Relaxed structures: Mn2Bi3

The outermost plane of Mn on both faces of a (0001) film of Mn2Bi3 was replaced by Ti, Cr or Re. The film has 15 atoms in its cell. They relaxed, at the in-plane lattice that an earlier step gave it.

A (0001) film of Mn2Bi3, about 9 Å thick, spin-polarized, relaxed in PBEsol:
15
Lattice="6.8882 0 0 -3.4441 5.9654 0 0 0 21.469" pbc="T T F"
Mn 0 0 6.702
Bi 2.483 0.098 7.866
Bi 5.562 2.101 7.866
Bi 2.287 3.766 7.866
Mn 0 0 9.231
Mn 0 3.977 9.334
Bi 4.666 0.127 10.734
Bi 1.222 1.861 10.734
Bi 4.445 3.977 10.734
Mn 0 3.977 12.135
Mn 3.444 1.988 12.238
Bi -0.961 1.891 13.603
Bi 2.287 4.188 13.603
Bi -1.326 5.853 13.603
Mn 3.444 1.988 14.767

A (0001) film of Mn2Bi3, about 9 Å thick, with Ti for the outermost Mn, spin-polarized, relaxed in PBEsol (doubtful: the pseudopotential, basis or grid may have caused an error):
15
Lattice="6.8882 0 0 -3.4441 5.9654 0 0 0 21.0662" pbc="T T F"
Ti 0 0 6.926
Bi 2.673 0.097 7.773
Bi 5.468 2.267 7.773
Bi 2.191 3.602 7.773
Mn 0 0 8.87
Mn 0 3.977 9.253
Bi 4.691 0.171 10.533
Bi 1.247 1.818 10.533
Bi 4.395 3.977 10.533
Mn 0 3.977 11.813
Mn 3.444 1.988 12.196
Bi -0.771 1.892 13.294
Bi 2.191 4.352 13.294
Bi -1.42 5.687 13.294
Ti 3.444 1.988 14.14

A (0001) film of Mn2Bi3, about 9 Å thick, with Cr for the outermost Mn, spin-polarized, relaxed in PBEsol:
15
Lattice="6.8882 0 0 -3.4441 5.9654 0 0 0 21.0662" pbc="T T F"
Cr 0 0 6.327
Bi 2.47 0.105 7.652
Bi 5.562 2.087 7.652
Bi 2.3 3.773 7.652
Mn 0 0 9.017
Mn 0 3.977 9.091
Bi 4.648 0.098 10.533
Bi 1.204 1.891 10.533
Bi 4.479 3.977 10.533
Mn 3.444 1.988 12.049
Mn 0 3.977 11.975
Bi -0.974 1.883 13.414
Bi 2.3 4.181 13.414
Bi -1.326 5.867 13.414
Cr 3.444 1.988 14.739

A (0001) film of Mn2Bi3, about 9 Å thick, with Re for the outermost Mn, spin-polarized, relaxed in PBEsol (doubtful: the pseudopotential, basis or grid may have caused an error):
15
Lattice="6.8882 0 0 -3.4441 5.9654 0 0 0 21.0662" pbc="T T F"
Re 0 0 6.897
Bi 2.597 0.074 7.614
Bi 5.526 2.212 7.614
Bi 2.21 3.679 7.614
Mn 0 0 8.998
Mn 0 3.977 9.197
Bi 4.662 0.121 10.533
Bi 1.218 1.867 10.533
Bi 4.452 3.977 10.533
Mn 0 3.977 11.869
Mn 3.444 1.988 12.068
Bi -0.847 1.914 13.452
Bi 2.21 4.274 13.452
Bi -1.363 5.742 13.452
Re 3.444 1.988 14.169
